Relaxed surfaces of Hf4ON (P21/c)

Miller indices refer to the conventional cell with roughly a = 6.4 Å, b = 5.1 Å, c = 6.5 Å, beta = 119.6°. A slab's termination, or an adsorbate's site, needn't be the most stable one. Unless it was free, the lattice is the bulk crystal's, which may come from another functional.

A (100) slab (16 Hf, 4 N and 4 O atoms), relaxed in RPBE with the first 12 atoms held:
24
Lattice="5.1625 0 0 0 6.5531 0 0 0 25.2659" pbc="T T F"
O 2.364 3.274 6.483
O 0.217 6.55 6.483
Hf 1.277 1.636 7.22
Hf 1.305 4.913 7.22
Hf 3.885 0.005 8.088
Hf 3.859 3.281 8.088
N 5.16 1.599 9.016
N 2.583 4.875 9.016
Hf 1.307 3.19 9.983
Hf 1.274 6.466 9.983
Hf 3.888 1.568 10.896
Hf 3.856 4.845 10.896
O 0.007 3.175 11.833
O 2.574 6.451 11.833
Hf 1.305 1.512 12.819
Hf 1.276 4.788 12.819
Hf 3.844 3.155 13.75
Hf 3.899 6.432 13.75
N 2.593 1.484 14.67
N 5.151 4.761 14.67
Hf 1.291 3.128 15.539
Hf 1.29 6.405 15.539
Hf 3.832 1.485 16.439
Hf 3.912 4.762 16.439

A (100) slab (16 Hf, 4 N and 4 O atoms), relaxed in RPBE with the first 12 atoms held:
24
Lattice="5.1625 0 0 0 6.5531 0 0 0 25.2659" pbc="T T F"
Hf 3.832 1.486 6.307
Hf 3.912 4.763 6.307
Hf 1.291 3.129 7.206
Hf 1.29 6.405 7.206
N 2.593 1.484 8.076
N 5.15 4.761 8.076
Hf 3.843 3.157 8.999
Hf 3.9 6.434 8.999
Hf 1.307 1.513 9.923
Hf 1.275 4.789 9.923
O 0 3.179 10.896
O 2.581 6.455 10.896
Hf 3.884 1.581 11.868
Hf 3.86 4.858 11.868
Hf 1.304 3.191 12.729
Hf 1.277 6.468 12.729
N 0.002 1.605 13.725
N 2.579 4.881 13.725
Hf 3.886 0.013 14.653
Hf 3.858 3.289 14.653
Hf 1.278 1.636 15.51
Hf 1.304 4.913 15.51
O 0.219 0.003 16.248
O 2.362 3.279 16.248

A (100) slab with H added as an adsorbate (1 H, 32 Hf, 8 N and 8 O atoms), relaxed in RPBE with the first 24 atoms held:
49
Lattice="5.1625 6.5531 0 -5.1625 6.5531 0 0 0 25.2659" pbc="T T F"
O 2.364 3.274 6.483
O -4.945 6.55 6.483
O 0.217 6.55 6.483
O 2.364 9.827 6.483
Hf 1.277 1.636 7.22
Hf -3.858 4.913 7.22
Hf 1.305 4.913 7.22
Hf 1.277 8.189 7.22
Hf -1.303 3.281 8.088
Hf -1.278 6.558 8.088
Hf 3.885 6.558 8.088
Hf -1.303 9.834 8.088
N -0.002 1.599 9.016
N -2.579 4.875 9.016
N 2.583 4.875 9.016
N -0.002 8.152 9.016
Hf 1.307 3.19 9.983
Hf -3.889 6.466 9.983
Hf 1.274 6.466 9.983
Hf 1.307 9.743 9.983
Hf -1.307 4.845 10.896
Hf -1.275 8.121 10.896
Hf 3.888 8.121 10.896
Hf -1.307 11.398 10.896
O 0.007 3.174 11.828
O -2.588 6.446 11.83
O 2.573 6.449 11.833
O 0.01 9.722 11.836
Hf 1.277 4.787 12.816
Hf -3.857 8.063 12.812
Hf 1.308 8.064 12.825
Hf 1.282 11.338 12.815
Hf -1.322 3.153 13.741
Hf -1.255 6.433 13.746
Hf -1.319 9.711 13.743
Hf 3.902 6.425 13.758
N -0.012 4.768 14.667
N -2.568 8.04 14.664
N 2.587 8.038 14.685
N -0.006 11.299 14.66
Hf 1.295 3.131 15.526
Hf -3.863 6.399 15.519
Hf 1.291 6.407 15.544
Hf 1.302 9.697 15.575
Hf -1.296 4.717 16.407
Hf -1.33 8.041 16.432
Hf 3.858 8.041 16.427
Hf -1.229 11.317 16.442
H 2.723 9.633 17.165

A (100) slab with H added as an adsorbate (1 H, 32 Hf, 8 N and 8 O atoms), relaxed in RPBE with the first 24 atoms held:
49
Lattice="5.1625 6.5531 0 -5.1625 6.5531 0 0 0 25.2659" pbc="T T F"
O 2.364 3.274 6.483
O -4.945 6.55 6.483
O 0.217 6.55 6.483
O 2.364 9.827 6.483
Hf 1.277 1.636 7.22
Hf -3.858 4.913 7.22
Hf 1.305 4.913 7.22
Hf 1.277 8.189 7.22
Hf -1.303 3.281 8.088
Hf -1.278 6.558 8.088
Hf 3.885 6.558 8.088
Hf -1.303 9.834 8.088
N -0.002 1.599 9.016
N -2.579 4.875 9.016
N 2.583 4.875 9.016
N -0.002 8.152 9.016
Hf 1.307 3.19 9.983
Hf -3.889 6.466 9.983
Hf 1.274 6.466 9.983
Hf 1.307 9.743 9.983
Hf -1.307 4.845 10.896
Hf -1.275 8.121 10.896
Hf 3.888 8.121 10.896
Hf -1.307 11.398 10.896
O 0.007 3.174 11.825
O -2.589 6.449 11.836
O 2.577 6.448 11.833
O 0.006 9.724 11.832
Hf 1.269 4.797 12.812
Hf -3.858 8.071 12.817
Hf 1.308 8.068 12.811
Hf 1.271 11.345 12.818
Hf -1.311 3.157 13.748
Hf -1.276 6.438 13.763
Hf 3.896 6.424 13.763
Hf -1.313 9.709 13.757
N -0.015 4.782 14.668
N -2.579 8.038 14.683
N 2.594 8.034 14.664
N -0.007 11.331 14.687
Hf 1.277 3.144 15.513
Hf -3.878 6.417 15.545
Hf 1.286 6.416 15.525
Hf 1.312 9.688 15.509
Hf -1.251 4.733 16.445
Hf 3.832 8.077 16.445
Hf -1.332 8.15 16.482
Hf -1.253 11.214 16.486
H -1.309 9.682 17.809

A (100) slab with H added as an adsorbate (1 H, 32 Hf, 8 N and 8 O atoms), relaxed in RPBE with the first 24 atoms held:
49
Lattice="5.1625 6.5531 0 -5.1625 6.5531 0 0 0 25.2659" pbc="T T F"
O 2.364 3.274 6.483
O -4.945 6.55 6.483
O 0.217 6.55 6.483
O 2.364 9.827 6.483
Hf 1.277 1.636 7.22
Hf -3.858 4.913 7.22
Hf 1.305 4.913 7.22
Hf 1.277 8.189 7.22
Hf -1.303 3.281 8.088
Hf -1.278 6.558 8.088
Hf 3.885 6.558 8.088
Hf -1.303 9.834 8.088
N -0.002 1.599 9.016
N -2.579 4.875 9.016
N 2.583 4.875 9.016
N -0.002 8.152 9.016
Hf 1.307 3.19 9.983
Hf -3.889 6.466 9.983
Hf 1.274 6.466 9.983
Hf 1.307 9.743 9.983
Hf -1.307 4.845 10.896
Hf -1.275 8.121 10.896
Hf 3.888 8.121 10.896
Hf -1.307 11.398 10.896
O 0.008 3.169 11.836
O -2.59 6.448 11.831
O 2.572 6.448 11.831
O 0.008 9.722 11.835
Hf 1.277 4.792 12.81
Hf -3.856 8.062 12.821
Hf 1.306 8.063 12.824
Hf 1.279 11.337 12.81
Hf -1.319 3.157 13.739
Hf -1.268 6.425 13.746
Hf 3.903 6.429 13.738
Hf -1.328 9.71 13.746
N 0.003 4.753 14.668
N -2.555 8.038 14.685
N 2.592 8.036 14.68
N 0.004 11.321 14.667
Hf 1.275 3.117 15.539
Hf -3.883 6.416 15.536
Hf 1.29 6.397 15.535
Hf 1.289 9.691 15.538
Hf -1.253 4.771 16.432
Hf -1.257 8.041 16.421
Hf 3.838 8.036 16.428
Hf -1.255 11.299 16.432
H 0.782 1.487 16.738

A (100) slab with N added as an adsorbate (32 Hf, 9 N and 8 O atoms), relaxed in RPBE with the first 24 atoms held:
49
Lattice="5.1625 6.5531 0 -5.1625 6.5531 0 0 0 25.2659" pbc="T T F"
O 2.364 3.274 6.483
O -4.945 6.55 6.483
O 0.217 6.55 6.483
O 2.364 9.827 6.483
Hf 1.277 1.636 7.22
Hf -3.858 4.913 7.22
Hf 1.305 4.913 7.22
Hf 1.277 8.189 7.22
Hf -1.303 3.281 8.088
Hf -1.278 6.558 8.088
Hf 3.885 6.558 8.088
Hf -1.303 9.834 8.088
N -0.002 1.599 9.016
N -2.579 4.875 9.016
N 2.583 4.875 9.016
N -0.002 8.152 9.016
Hf 1.307 3.19 9.983
Hf -3.889 6.466 9.983
Hf 1.274 6.466 9.983
Hf 1.307 9.743 9.983
Hf -1.307 4.845 10.896
Hf -1.275 8.121 10.896
Hf 3.888 8.121 10.896
Hf -1.307 11.398 10.896
O -0.001 3.179 11.826
O 2.568 6.447 11.847
O -2.584 6.454 11.826
O 0.013 9.719 11.833
Hf 1.265 4.788 12.83
Hf -3.858 8.07 12.812
Hf 1.299 8.062 12.833
Hf 1.287 11.338 12.811
Hf -1.317 3.143 13.75
Hf 3.919 6.417 13.701
Hf -1.26 6.433 13.751
Hf -1.317 9.718 13.754
N -0.027 4.763 14.681
N 2.587 8.005 14.691
N -2.572 8.051 14.654
N -0.005 11.311 14.677
Hf 1.291 3.141 15.508
Hf -3.875 6.405 15.502
Hf 1.266 9.686 15.531
Hf 1.281 6.39 15.682
Hf -1.324 4.779 16.433
Hf -1.357 7.997 16.441
Hf 3.823 8.003 16.459
Hf -1.239 11.312 16.536
N 2.833 6.359 17.136

A (100) slab with N added as an adsorbate (32 Hf, 9 N and 8 O atoms), relaxed in RPBE with the first 24 atoms held:
49
Lattice="5.1625 6.5531 0 -5.1625 6.5531 0 0 0 25.2659" pbc="T T F"
O 2.364 3.274 6.483
O -4.945 6.55 6.483
O 0.217 6.55 6.483
O 2.364 9.827 6.483
Hf 1.277 1.636 7.22
Hf -3.858 4.913 7.22
Hf 1.305 4.913 7.22
Hf 1.277 8.189 7.22
Hf -1.303 3.281 8.088
Hf -1.278 6.558 8.088
Hf 3.885 6.558 8.088
Hf -1.303 9.834 8.088
N -0.002 1.599 9.016
N -2.579 4.875 9.016
N 2.583 4.875 9.016
N -0.002 8.152 9.016
Hf 1.307 3.19 9.983
Hf -3.889 6.466 9.983
Hf 1.274 6.466 9.983
Hf 1.307 9.743 9.983
Hf -1.307 4.845 10.896
Hf -1.275 8.121 10.896
Hf 3.888 8.121 10.896
Hf -1.307 11.398 10.896
O 0.013 3.171 11.838
O -2.584 6.445 11.837
O 2.569 6.449 11.83
O -0.001 9.731 11.831
Hf 1.281 4.785 12.821
Hf -3.861 8.061 12.821
Hf 1.303 8.067 12.819
Hf 1.293 11.341 12.806
Hf 3.891 6.431 13.742
Hf -1.336 9.706 13.742
Hf -1.315 3.159 13.773
Hf -1.254 6.427 13.773
N -0.031 11.306 14.607
N 0.011 4.757 14.695
N -2.586 8.035 14.673
N 2.579 8.034 14.667
Hf 1.294 3.125 15.543
Hf -3.874 6.364 15.543
Hf 1.299 6.407 15.547
Hf 1.284 9.719 15.552
Hf 3.873 8.002 16.406
Hf -1.29 8.071 16.413
Hf -1.249 11.312 16.422
Hf -1.36 4.768 16.481
N -3.384 4.76 16.84

A (100) slab with OH added as an adsorbate (1 H, 32 Hf, 8 N and 9 O atoms), relaxed in RPBE with the first 24 atoms held:
50
Lattice="5.1625 6.5531 0 -5.1625 6.5531 0 0 0 25.2659" pbc="T T F"
O 2.364 3.274 6.483
O -4.945 6.55 6.483
O 0.217 6.55 6.483
O 2.364 9.827 6.483
Hf 1.277 1.636 7.22
Hf -3.858 4.913 7.22
Hf 1.305 4.913 7.22
Hf 1.277 8.189 7.22
Hf -1.303 3.281 8.088
Hf -1.278 6.558 8.088
Hf 3.885 6.558 8.088
Hf -1.303 9.834 8.088
N -0.002 1.599 9.016
N -2.579 4.875 9.016
N 2.583 4.875 9.016
N -0.002 8.152 9.016
Hf 1.307 3.19 9.983
Hf -3.889 6.466 9.983
Hf 1.274 6.466 9.983
Hf 1.307 9.743 9.983
Hf -1.307 4.845 10.896
Hf -1.275 8.121 10.896
Hf 3.888 8.121 10.896
Hf -1.307 11.398 10.896
O 0.005 3.177 11.821
O -2.589 6.448 11.834
O 2.579 6.445 11.834
O 0.007 9.725 11.833
Hf 1.266 4.798 12.807
Hf -3.858 8.069 12.813
Hf 1.311 8.068 12.811
Hf 1.275 11.345 12.814
Hf -1.313 3.159 13.743
Hf -1.27 6.442 13.768
Hf 3.902 6.422 13.764
Hf -1.314 9.71 13.769
N -0.017 4.784 14.666
N -2.575 8.04 14.686
N 2.601 8.032 14.665
N -0.01 11.33 14.692
Hf 1.268 3.139 15.478
Hf -3.868 6.415 15.548
Hf 1.299 6.41 15.532
Hf 1.312 9.688 15.49
Hf -1.238 4.751 16.445
Hf 3.835 8.055 16.439
Hf -1.347 8.114 16.507
Hf -1.238 11.244 16.513
O -1.462 9.69 18.044
H -2.293 9.708 18.554

A (100) slab with OH added as an adsorbate (1 H, 32 Hf, 8 N and 9 O atoms), relaxed in RPBE with the first 24 atoms held:
50
Lattice="5.1625 6.5531 0 -5.1625 6.5531 0 0 0 25.2659" pbc="T T F"
O 2.364 3.274 6.483
O -4.945 6.55 6.483
O 0.217 6.55 6.483
O 2.364 9.827 6.483
Hf 1.277 1.636 7.22
Hf -3.858 4.913 7.22
Hf 1.305 4.913 7.22
Hf 1.277 8.189 7.22
Hf -1.303 3.281 8.088
Hf -1.278 6.558 8.088
Hf 3.885 6.558 8.088
Hf -1.303 9.834 8.088
N -0.002 1.599 9.016
N -2.579 4.875 9.016
N 2.583 4.875 9.016
N -0.002 8.152 9.016
Hf 1.307 3.19 9.983
Hf -3.889 6.466 9.983
Hf 1.274 6.466 9.983
Hf 1.307 9.743 9.983
Hf -1.307 4.845 10.896
Hf -1.275 8.121 10.896
Hf 3.888 8.121 10.896
Hf -1.307 11.398 10.896
O 0.008 3.176 11.823
O -2.59 6.45 11.834
O 2.577 6.445 11.834
O 0.007 9.724 11.833
Hf 1.265 4.8 12.812
Hf -3.855 8.074 12.817
Hf 1.313 8.072 12.806
Hf 1.271 11.35 12.814
Hf -1.303 3.156 13.745
Hf -1.283 6.44 13.766
Hf 3.892 6.421 13.766
Hf -1.306 9.703 13.771
N -0.021 4.788 14.67
N -2.577 8.043 14.693
N 2.599 8.037 14.659
N -0.012 11.331 14.692
Hf 1.281 3.151 15.496
Hf -3.887 6.421 15.549
Hf 1.273 6.433 15.529
Hf 1.325 9.697 15.474
Hf -1.253 4.76 16.441
Hf 3.82 8.06 16.442
Hf -1.345 8.119 16.511
Hf -1.249 11.262 16.507
O -1.082 9.689 18.028
H -0.246 9.672 18.53

A (100) slab with N added as an adsorbate (32 Hf, 9 N and 8 O atoms), relaxed in r2SCAN with the first 26 atoms held:
49
Lattice="5.0962 6.4724 0 -5.0962 6.4724 0 0 0 26.1088" pbc="T T F"
O -4.899 6.46 6.485
O 0.197 6.46 6.485
Hf 1.246 4.886 7.242
Hf 1.246 11.358 7.242
Hf 1.217 1.557 7.267
Hf 1.217 8.029 7.267
Hf -1.312 6.445 8.036
Hf 3.784 6.445 8.036
Hf -1.296 3.263 8.189
Hf -1.296 9.736 8.189
N -0.005 1.581 8.998
N -2.558 4.831 9.042
N 2.538 4.831 9.042
N -0.005 8.053 8.998
Hf 1.278 3.162 9.949
Hf 1.278 9.634 9.949
Hf -3.858 6.39 9.968
Hf 1.239 6.39 9.968
Hf -1.29 4.811 10.85
Hf -1.265 8.033 10.842
Hf 3.832 8.033 10.842
Hf -1.29 11.284 10.85
O -0.01 3.136 11.818
O -2.558 6.401 11.791
O 2.538 6.401 11.791
O -0.01 9.609 11.818
Hf 1.252 4.731 12.749
Hf -3.82 7.982 12.766
Hf 1.28 7.979 12.754
Hf 1.26 11.212 12.769
Hf -1.319 3.14 13.639
Hf 3.819 6.387 13.599
Hf -1.31 9.624 13.629
Hf -1.27 6.382 13.661
N -0.019 4.698 14.547
N 2.563 7.937 14.617
N -2.549 7.952 14.635
N -0.004 11.18 14.617
Hf 1.244 6.293 15.386
Hf 1.246 3.114 15.533
Hf -3.856 6.285 15.496
Hf 1.26 9.534 15.569
Hf -1.286 4.668 16.353
Hf -1.293 7.995 16.35
Hf 3.744 7.984 16.43
Hf -1.272 11.157 16.395
N 4.86 6.354 16.948
O -2.399 9.513 17.096
O -2.394 3.149 17.154
